Relaxed structures: amorphous In45Sn27W16Ga12 oxide

A learned potential made each cell by melting and quenching, and DFT then relaxed it at 0 K.

A cell of the glass, with its volume free (Ga4In16O66Sn9W6), relaxed in r2SCAN+rVV10:
101
Lattice="11.0261 0 0 0 11.0261 0 0 0 11.0261" pbc="T T T"
In 0.482 3.765 0.079
O 3.301 7.544 0.218
Sn 3.871 9.392 0.166
Sn 10.727 9.456 0.279
In 7.249 8.339 0.354
O 0.315 7.629 0.47
O 1.631 5.324 0.601
O 10.269 2.126 0.88
O 5.728 9.821 0.992
O 2.977 10.897 1.008
O 9.905 4.734 1.133
O 4.404 5.2 1.064
O 1.826 2.36 1.267
In 8.491 3.266 1.371
O 9.032 8.83 1.374
In 9.839 6.73 1.566
O 7.892 0.357 1.864
O 10.887 10.624 1.911
Ga 0.495 1.339 2.106
O 6.536 7.2 2.196
In 2.659 5.124 2.327
O 4.927 1.433 2.521
O 6.932 3.382 2.606
Ga 9.149 10.202 2.735
O 2.638 7.082 2.99
O 0.102 8.088 2.981
In 6.253 10.767 2.989
O 9.506 3.188 3.527
O 0.715 4.989 3.453
O 3.167 3.492 3.559
O 9.295 6.23 3.604
O 7.623 9.159 3.697
O 0.866 1.669 3.819
W 6.168 7.66 3.857
W 4.315 2.204 4.011
O 5.053 9.218 3.953
W 1.48 7.93 4.097
W 10.151 4.756 4.192
Sn 7.497 2.869 4.398
O 4.995 6.446 4.392
O 2.322 9.498 4.434
O 9.744 10.424 4.513
O 6.726 0.964 4.609
O 3.763 0.794 4.988
O 5.49 3.178 4.961
In 10.757 1.021 5.305
O 8.088 4.563 5.277
O 7.323 7.284 5.281
In 9.127 8.566 5.43
O 2.12 6.725 5.452
O 0.096 7.948 5.502
Sn 3.975 9.776 5.622
O 8.834 2.013 5.821
O 10.596 4.67 5.95
In 3.805 6.037 6.409
In 7.322 0.661 6.615
O 4.485 8.05 6.638
Sn 7.496 5.826 6.713
O 0.467 2.19 6.894
O 5.58 5.072 6.94
O 8.163 9.757 6.908
O 5.481 10.485 6.88
In 0.542 6.403 6.951
O 9.361 6.902 6.999
O 2.727 10.482 7.009
O 2.113 4.871 7.187
O 3.817 2.658 7.52
In 9.6 3.162 7.467
O 0.03 10.328 7.723
O 6.268 1.956 7.869
Sn 1.909 3.042 7.969
Ga 5.426 3.562 8.023
In 4.433 0.742 8.234
O 8.38 4.715 8.204
O 7.156 7.168 8.217
O 1.712 8.118 8.155
In 5.807 8.724 8.219
O 8.859 1.108 8.3
W 1.632 9.919 8.389
Sn 9.056 10.14 8.642
O 2.307 0.756 9.045
O 0.026 5.934 9
Sn 9.095 6.584 9.068
O 3.405 6.004 9.196
O 4.161 9.707 9.227
O 10.626 3.011 9.328
O 9.767 8.499 9.47
O 5.556 4.506 9.661
O 7.193 9.91 9.668
O 2.33 3.246 9.899
Ga 9.527 1.711 10.1
In 1.609 6.812 10.135
O 1.434 9.71 10.223
O 4.839 1.335 10.289
O 5.687 7.385 10.331
O 9.84 10.934 10.336
W 4.675 5.877 10.46
O 7.835 2.264 10.67
Sn 2.931 1.524 10.886
O 8.369 6.617 10.929
In 6.692 0.587 10.99

A cell of the glass, with its volume free (Ga5In15O66Sn9W6), relaxed in r2SCAN+rVV10:
101
Lattice="10.9228 0 0 0 10.9228 0 0 0 10.9228" pbc="T T T"
O 3.535 0.599 0.021
O 6.127 5.908 0.087
W 1.305 0.006 0.237
O 10.52 10.523 0.231
W 9.452 3.619 0.32
O 2.015 9.227 0.287
In 8.359 0.172 0.408
O 6.299 0.586 0.567
O 2.825 6.776 0.629
O 0.398 4.022 0.75
O 9.623 7.294 0.768
Sn 4.744 2.012 0.977
O 9.386 1.974 0.96
O 5.566 8.473 0.993
O 3.085 3.346 1.195
O 8.905 4.794 1.593
O 1.48 0.801 1.87
In 6.876 5.199 1.907
O 5.92 3.35 1.973
Sn 2.06 7.949 2.123
In 1.379 2.927 2.331
O 8.721 10.114 2.325
O 5.001 6.134 2.573
In 9.432 8.161 2.667
O 0.513 9.07 2.695
O 4.49 1.354 2.863
Sn 5.583 8.032 2.948
O 3.593 8.863 2.938
O 7.503 7.022 3.057
O 1.902 6.294 3.297
O 10.68 2.153 3.371
In 0.236 0.072 3.663
O 7.597 1.491 3.84
Sn 5.947 2.506 3.806
O 5.903 9.738 3.862
O 7.655 3.898 3.98
In 3.761 5.448 4.021
O 2.208 3.741 4.068
In 3.961 10.628 4.096
O 10.271 6.849 4.218
In 7.786 10.447 4.272
Sn 9.21 2.577 4.688
In 8.368 5.743 4.659
O 8.992 8.814 4.706
O 2.058 0.741 4.763
O 4.797 3.781 4.828
O 10.071 4.415 4.988
Sn 0.843 5.469 4.956
O 4.871 7.358 5.019
O 9.639 0.518 5.063
O 4.786 1.256 5.398
Sn 2.979 2.571 5.625
O 0.497 9.524 5.605
O 2.696 5.607 5.809
O 3.089 9.449 5.771
O 6.755 5.419 5.989
W 10.086 8.11 6.033
O 7.436 10.786 6.387
O 0.477 6.907 6.455
O 8.766 6.855 6.497
O 1.395 3.616 6.61
Ga 5.79 3.98 6.597
W 4.64 8.045 6.688
W 1.809 10.468 6.652
O 9.327 2.449 6.828
O 5.239 9.687 6.766
O 6.607 2.372 6.944
Ga 5.824 0.62 6.954
O 2.765 1.127 7.147
Sn 9.196 0.305 7.176
O 4.056 3.589 7.241
O 0.281 0.616 7.283
O 9.56 9.175 7.425
O 3.193 7.335 7.521
Ga 7.405 6.214 7.608
O 5.93 7.309 7.702
Sn 2.688 5.049 7.799
In 0.393 2.584 8.149
O 1.978 9.653 8.191
O 6.686 4.597 8.323
In 7.965 2.822 8.531
O 5.146 0.499 8.673
In 3.557 1.804 9.042
O 8.625 0.889 9.051
O 2.174 3.402 9.108
O 1.443 5.934 9.126
O 8.519 6.589 9.12
O 9.958 3.577 9.38
In 2.168 7.883 9.399
O 4.024 5.469 9.487
O 0.02 8.275 9.469
O 1.303 1.092 9.745
O 4.234 8.427 9.658
Ga 5.65 4.574 9.851
W 9.315 7.905 10.041
O 5.038 2.888 10.12
O 8.156 9.259 10.198
In 5.154 10.122 10.411
O 7.725 3.63 10.529
In 2.255 4.759 10.779
Ga 4.697 7.11 10.902

A cell of the glass, with its volume free (Ga4In16O65Sn10W5), relaxed in r2SCAN+rVV10:
100
Lattice="10.9983 0 0 0 10.9983 0 0 0 10.9983" pbc="T T T"
O 3.891 5.476 0.159
In 2.174 6.883 0.227
In 1.571 0.319 0.357
O 1.229 2.412 0.446
Sn 2.782 3.803 0.483
O 6.032 1.922 0.66
O 6.228 6.8 0.84
In 7.988 2.39 1.15
O 9.616 9.068 1.104
In 8.268 7.391 1.172
O 8.222 0.299 1.308
In 5.307 0.17 1.36
O 3.23 0.022 1.54
O 1.724 5.155 1.568
O 10.014 2.702 1.701
In 10.668 4.722 1.871
O 5.306 9.131 1.89
O 8.874 5.614 2.024
O 0.405 0.024 2.093
O 4.1 3.322 2.084
O 1.531 7.738 2.071
O 7.001 3.575 2.515
In 2.946 9.254 2.559
Sn 9.536 10.311 2.689
Ga 0.193 1.705 2.876
O 3.76 7.308 3.203
O 5.954 1.209 3.344
O 1.692 2.578 3.32
W 5.348 3.018 3.3
O 7.408 7.366 3.398
Sn 2.002 6.287 3.526
Sn 5.543 7.915 3.739
O 0.285 5.171 3.821
In 7.868 5.208 3.804
O 10.192 8.767 3.802
O 7.86 9.861 3.823
O 9.862 0.94 3.985
O 5.856 4.657 4.199
O 2.299 10.098 4.345
O 5.026 9.694 4.465
O 8.611 3.319 4.628
O 3.023 4.936 4.658
O 4.324 2.79 4.799
Ga 8.667 8.246 4.85
Sn 6.583 10.895 4.919
Sn 2.157 3.132 5.155
O 1.333 7.208 5.203
O 8.819 6.375 5.327
In 0.704 9.176 5.257
O 0.132 2.601 5.51
O 5.439 7.095 5.621
W 9.424 2.13 5.681
In 10.766 5.898 5.765
In 4.803 5.11 5.92
In 3.593 10.542 5.945
O 8.132 0.695 5.992
O 5.393 0.632 6.289
O 9.983 8.709 6.364
O 7.399 9.071 6.365
O 2.479 1.561 6.451
O 1.243 4.493 6.563
O 10.368 0.564 6.97
O 1.704 9.927 7.019
O 9.027 3.022 7.22
O 6.527 5.094 7.164
Sn 8.958 10.137 7.305
In 6.672 7.22 7.363
O 3.627 4.453 7.571
O 4.371 9.621 7.732
Sn 1.18 0.791 7.765
O 2.768 7.006 7.807
O 0.121 6.209 7.908
W 2.136 5.372 7.987
O 8.619 7.124 8.237
In 5.777 0.047 8.345
In 7.393 3.607 8.3
O 6.011 2.084 8.551
O 0.453 2.501 8.729
In 2.686 8.984 8.782
O 7.886 10.88 8.821
O 9.941 9.31 9.047
W 10.207 7.41 9.063
O 5.6 7.172 9.21
O 2.002 10.963 9.391
O 1.885 4.989 9.719
O 1.011 7.888 9.722
O 8.732 2.63 10.106
Ga 5.347 2.66 10.138
O 6.438 4.213 10.108
O 3.57 2.54 10.24
W 10.583 2.614 10.309
O 5.375 10.471 10.344
Ga 5.569 5.75 10.462
O 10.44 0.665 10.552
O 9.773 6.738 10.616
Sn 8.838 10.286 10.598
O 10.666 4.34 10.732
O 3.477 8.428 10.718
O 7.524 8.763 10.666
Sn 5.519 8.518 10.84

A cell of the glass, with its volume free (Ga4In16O66Sn9W6), relaxed in r2SCAN+rVV10:
101
Lattice="10.9332 0 0 0 10.9332 0 0 0 10.9332" pbc="T T T"
W 8.795 0.708 0.008
O 5.37 2.046 0.014
Ga 2.699 10.687 0.034
O 7.319 7.611 0.204
Sn 3.691 7.535 0.643
O 4.823 5.855 0.681
O 1.025 0.107 0.781
Sn 6.8 5.776 0.834
O 8.205 4.408 0.9
O 9.825 1.883 1.037
O 2.88 2.363 1.103
In 0.202 6.036 1.241
O 9.184 10.194 1.21
O 2.227 6.276 1.333
O 4.089 10.818 1.282
In 0.939 2.064 1.628
In 3.276 4.446 1.632
Sn 0.137 9.534 1.803
O 7.426 1.353 1.936
Sn 5.357 1.547 1.888
O 0.114 4.033 2.012
O 5.189 3.58 2.223
In 8.769 3.194 2.412
O 10.574 7.684 2.493
O 4.291 8.017 2.482
O 6.635 5.957 2.853
O 1.864 9.413 2.952
O 6.086 9.835 3.029
Sn 3.975 9.976 3.099
In 8.043 10.542 3.09
O 1.524 1.379 3.501
O 2.433 4.184 3.542
O 9.612 5.489 3.539
O 8.255 8.355 3.529
O 4.47 1.027 3.607
O 10.158 10.578 3.564
Ga 5.92 4.438 3.716
In 6.121 7.85 3.662
O 7.427 3.443 4.05
O 9.842 2.667 4.171
In 0.479 4.281 4.202
W 9.48 7.155 4.186
In 3.159 2.432 4.534
Sn 0.058 1.051 4.811
O 4.707 3.908 4.94
O 7.662 0.675 4.96
In 1.699 8.883 4.991
O 3.723 9.25 4.962
O 0.113 7.531 5.094
O 5.798 6.797 5.399
O 1.159 2.736 5.636
Sn 8.239 2.594 5.7
O 8.568 6.793 5.66
O 6.231 9.375 5.787
O 0.99 10.604 5.982
O 0.186 4.977 6.247
O 3.807 1.672 6.4
O 9.822 1.563 6.516
In 4.526 7.926 6.547
W 7.17 10.63 6.55
O 2.232 7.512 6.685
In 5.21 3.353 6.79
O 7.439 4.048 6.841
O 8.764 9.943 6.831
Ga 0.534 6.669 6.934
O 6.791 1.59 7.041
In 7.124 6.146 7.099
W 0.778 3.311 7.474
O 5.055 5.507 7.474
In 2.834 0.28 7.56
O 10.439 8.179 7.661
In 10.588 10.596 7.728
O 2.23 4.129 7.921
O 3.813 9.304 7.888
O 1.104 1.606 8.016
O 6.444 10.431 8.317
O 6.33 7.815 8.379
O 8.794 6.186 8.469
O 10.359 3.706 8.611
O 1.386 9.98 8.637
O 4.889 3.047 8.767
Sn 2.291 8.211 8.769
O 0.868 6.683 8.895
In 6.247 1.437 9.199
O 8.625 8.778 9.336
Sn 4.614 5.156 9.369
W 9.954 7.47 9.377
O 9.85 0.237 9.635
O 3.327 0.793 9.581
O 3.632 6.915 9.554
In 8.659 4.322 9.657
O 6.614 5.09 9.841
W 6.732 8.844 9.822
O 8.065 2.204 9.97
Ga 3.648 2.47 10.263
O 3.181 4.241 10.384
O 9.883 5.925 10.579
O 5.145 8.828 10.628
O 7.182 10.669 10.615
O 10.761 8.313 10.805
O 2.428 8.864 10.8

A cell of the glass, with its volume free (Ga4In16O68Sn10W6), relaxed in r2SCAN+rVV10:
104
Lattice="11.157 0 0 0 11.157 0 0 0 11.157" pbc="T T T"
W 2.961 3.396 0.009
Sn 7.827 4.937 0.233
O 8.003 6.972 0.181
In 1.078 6.028 0.358
In 5.957 1.699 0.562
O 4.712 3.339 0.945
O 10.401 1.24 1.013
In 1.711 9.118 1.143
O 0.186 7.731 1.213
O 2.484 1.973 1.441
In 10.558 3.288 1.59
O 4.793 6.828 1.57
O 2.776 4.751 1.687
W 9.041 0.156 1.915
Ga 4.77 5.018 1.944
O 6.838 5.092 1.916
O 4.702 0.46 2.017
O 0.126 5.19 2.001
O 7.362 0.853 2.111
In 7.622 7.605 2.13
O 8.955 9.584 2.105
O 6.162 9.075 2.245
W 3.096 0.949 2.729
Ga 10.753 7.04 2.825
O 2.653 8.366 2.8
O 1.773 10.903 2.914
O 9.036 3.152 3.112
Sn 4.599 8.099 3.144
O 0.769 2.878 3.194
Ga 1.583 4.587 3.198
O 9.044 6.696 3.236
O 10.027 0.489 3.423
In 6.192 10.734 3.498
O 5.182 4.38 3.64
In 7.339 4.137 3.733
O 1.075 6.322 3.85
O 0.261 8.571 3.961
O 3.568 1.824 4.189
O 6.265 7.215 4.185
O 4.489 9.905 4.29
In 10.413 2.542 4.602
In 0.323 10.532 4.638
O 3.612 7.171 4.747
O 2.661 4.382 4.762
W 1.873 7.734 4.798
O 7.659 10.973 4.831
O 6.375 2.653 5.19
Sn 4.479 3.464 5.239
O 7.644 5.334 5.353
O 2.055 9.476 5.534
O 11.044 4.41 5.612
O 0.499 1.145 5.763
W 6.146 6.721 5.97
O 10.006 9.803 6.085
Sn 7.268 1.13 6.207
O 9.162 2.043 6.258
O 5.095 5.279 6.42
In 9.383 5.478 6.406
O 1.364 6.966 6.35
In 4.045 9.946 6.409
Sn 1.752 4.193 6.535
O 5.296 8.188 6.543
O 5.452 0.37 6.731
O 3.38 2.88 6.793
O 7.438 6.864 7.22
O 9.993 7.305 7.211
Sn 10.732 1.474 7.527
W 9.985 9.039 7.673
O 2.76 5.349 7.813
O 3.133 0.034 7.852
O 0.674 3.22 7.911
O 9.201 4.378 8.134
O 7.526 1.201 8.194
In 4.487 1.549 8.281
O 5.483 3.39 8.429
O 3.15 8.694 8.446
O 0.517 8.981 8.436
O 9.855 10.93 8.386
Ga 4.524 4.996 8.46
In 1.749 7.085 8.458
O 8.383 8.966 8.671
In 7.568 3.183 8.905
O 0.908 0.828 9.026
O 5.045 6.67 9.098
In 7.164 7.248 9.347
Sn 2.061 10.328 9.285
O 9.883 2.203 9.376
Sn 10.736 4.085 9.408
O 0.349 5.919 9.514
In 7.213 10.645 9.496
O 7.124 5.164 9.579
O 5.59 0.666 10.019
O 6.064 8.935 10.029
O 3.259 2.049 10.073
O 3.513 4.733 10.167
Sn 4.223 8.179 10.159
Sn 10.476 0.445 10.281
O 2.43 7.348 10.646
O 3.272 9.855 10.94
O 0.663 10.237 10.885
O 1.075 3.626 10.982
O 7.482 2.917 11.055
O 8.678 11.018 11.056
O 9.732 4.415 11.156
